Relaxed structures: I4/mmm TaNi2(001) on R-3m BaGeF6(11-20)

6 cells of TaNi2(001) on 2 of BaGeF6(11-20), with [210] along [0001]; the film is strained by +3.1% and −2.5% in the plane and +0.0% along its normal. The learned potential PET-MAD placed the film on the substrate, for up to three pairs of terminations. DFT then relaxed up to 6 Å on each side of the interface, with the rest of the substrate held and the rest of the film rigid, and the same atoms of each slab alone.

The interface (10 Ba, 60 F, 10 Ge, 36 Ni and 18 Ta atoms), relaxed in r2SCAN+rVV10:
134
Lattice="3.4507 6.157 0 -6.1736 6.157 0 0 0 43.2" pbc="T T F"
F 0.606 2.369 6.824
F -1.97 3.779 6.822
F -0.756 8.526 6.824
F -3.331 9.936 6.822
F -3.91 4.699 8.038
F 0.902 4.699 8.038
F -3.62 7.606 8.034
F 1.192 7.606 8.034
Ge -4.447 9.231 8.008
Ge 0.365 9.231 8.008
Ba -6.171 6.154 8.174
Ba -1.359 6.154 8.174
F 0.619 2.46 9.319
F -1.975 3.693 9.316
F -0.743 8.617 9.319
F -3.336 9.85 9.316
F -4.917 5.569 10.524
F -0.105 5.569 10.524
F -2.617 6.743 10.523
F 2.195 6.743 10.523
Ba -0.681 3.077 11.714
Ba -2.043 9.234 11.714
F -3.037 4.512 11.771
F 1.775 4.512 11.771
Ge -3.767 6.155 11.784
Ge 1.046 6.155 11.784
F -4.496 7.798 11.769
F 0.316 7.798 11.769
F -4.927 5.57 13.025
F -0.114 5.57 13.025
F -2.609 6.744 13.025
F 2.204 6.744 13.025
F 0.566 2.491 14.152
F -1.928 3.666 14.152
F -0.795 8.648 14.152
F -3.289 9.823 14.152
Ba 0 0 15.406
Ge -3.087 3.078 15.406
Ge 1.725 3.079 15.406
F -3.822 4.728 15.406
F 0.99 4.728 15.406
Ba -1.361 6.157 15.406
F -3.713 7.587 15.406
F 1.099 7.587 15.406
F 0.566 2.491 16.66
F -1.928 3.666 16.66
F -0.795 8.648 16.66
F -3.289 9.823 16.66
F -4.927 5.57 17.788
F -0.114 5.57 17.788
F -2.609 6.744 17.788
F 2.204 6.744 17.788
F -3.026 4.502 19.023
F 1.778 4.5 18.999
Ge -3.76 6.146 19.042
Ge 1.051 6.142 19.039
Ba -2.034 9.225 19.029
Ba -0.677 3.066 19.053
F -4.502 7.789 19.075
F 0.314 7.787 19.064
F -4.891 5.547 20.309
F -0.094 5.536 20.295
F -2.589 6.718 20.285
F 2.22 6.715 20.288
F -3.35 9.848 21.312
F 0.545 2.481 21.513
F -1.973 3.648 21.479
F -0.834 8.638 21.465
F -3.657 7.599 22.643
F 1 4.729 22.71
Ba -1.361 6.102 22.71
Ba -6.154 6.181 22.73
F 1.061 7.526 22.689
Ge 0.329 9.184 22.724
Ge -4.378 9.259 22.655
F -3.819 4.693 22.797
F -3.157 9.885 23.783
F 0.743 2.526 24.013
F -1.915 3.509 23.982
F -0.829 8.571 23.965
Ni 1.316 2.826 26.026
Ni -1.83 2.917 26.031
Ni -1.572 9.003 26.003
Ni -4.928 5.954 26.128
Ni -1.713 5.973 26.145
Ni 1.488 5.971 26.109
Ta -0.32 1.311 27.328
Ta -3.38 4.439 27.332
Ta -0.16 4.436 27.327
Ta -3.27 7.48 27.324
Ta -0.052 7.486 27.326
Ta -3.133 10.568 27.294
Ni -1.832 2.887 28.598
Ni 1.368 2.874 28.598
Ni 1.493 5.938 28.649
Ni -1.6 9.03 28.598
Ni -4.942 5.945 28.655
Ni -1.711 5.955 28.662
Ni -0.299 1.348 29.896
Ni -3.386 4.4 29.895
Ni -0.174 4.399 29.898
Ni -3.265 7.501 29.894
Ni -0.042 7.507 29.892
Ni -3.143 10.551 29.888
Ta -1.839 2.872 31.214
Ta 1.369 2.872 31.214
Ta -4.926 5.951 31.214
Ta -1.718 5.951 31.214
Ta 1.49 5.951 31.214
Ta -1.596 9.029 31.214
Ni -0.298 1.333 32.518
Ni -3.385 4.411 32.518
Ni -0.177 4.411 32.518
Ni -3.264 7.49 32.518
Ni -0.056 7.49 32.518
Ni -3.142 10.568 32.518
Ni -1.841 2.873 33.782
Ni 1.368 2.873 33.782
Ni -4.927 5.952 33.782
Ni -1.719 5.952 33.782
Ni 1.489 5.952 33.782
Ni -1.598 9.03 33.782
Ta -0.302 1.329 35.132
Ta -3.388 4.407 35.132
Ta -0.18 4.407 35.132
Ta -3.267 7.486 35.132
Ta -0.059 7.486 35.132
Ta -3.146 10.564 35.132
Ni -1.846 2.87 36.355
Ni 1.362 2.87 36.355
Ni -4.933 5.948 36.355
Ni -1.725 5.948 36.355
Ni 1.483 5.948 36.355
Ni -1.604 9.027 36.355

The strained slab of I4/mmm TaNi2(001) alone (36 Ni and 18 Ta atoms), relaxed in r2SCAN+rVV10:
54
Lattice="3.4507 6.157 0 -6.1736 6.157 0 0 0 24" pbc="T T F"
Ni -1.815 2.868 6.859
Ni 1.393 2.868 6.859
Ni -4.902 5.946 6.859
Ni -1.694 5.946 6.859
Ni 1.514 5.946 6.859
Ni -1.572 9.025 6.859
Ta -0.271 1.328 8.104
Ta -3.358 4.407 8.104
Ta -0.15 4.407 8.104
Ta -3.237 7.485 8.104
Ta -0.029 7.485 8.104
Ta -3.115 10.564 8.104
Ni -1.815 2.868 9.419
Ni 1.394 2.868 9.419
Ni -4.901 5.946 9.419
Ni -1.693 5.946 9.419
Ni 1.515 5.946 9.419
Ni -1.572 9.025 9.419
Ni -0.271 1.328 10.687
Ni -3.358 4.407 10.687
Ni -0.15 4.407 10.687
Ni -3.237 7.485 10.687
Ni -0.029 7.485 10.687
Ni -3.115 10.563 10.687
Ta -1.815 2.867 12.001
Ta 1.393 2.867 12.001
Ta -4.901 5.946 12.001
Ta -1.693 5.946 12.001
Ta 1.515 5.946 12.001
Ta -1.572 9.024 12.001
Ni -0.274 1.327 13.305
Ni -3.361 4.406 13.305
Ni -0.153 4.406 13.305
Ni -3.239 7.484 13.305
Ni -0.031 7.485 13.305
Ni -3.118 10.563 13.305
Ni -1.816 2.868 14.569
Ni 1.392 2.868 14.569
Ni -4.903 5.946 14.569
Ni -1.695 5.946 14.569
Ni 1.513 5.946 14.569
Ni -1.574 9.025 14.569
Ta -0.277 1.323 15.919
Ta -3.364 4.402 15.919
Ta -0.156 4.402 15.919
Ta -3.243 7.48 15.919
Ta -0.034 7.48 15.919
Ta -3.121 10.559 15.919
Ni -1.822 2.864 17.142
Ni 1.386 2.864 17.142
Ni -4.909 5.943 17.142
Ni -1.701 5.943 17.142
Ni 1.507 5.943 17.142
Ni -1.579 9.021 17.142
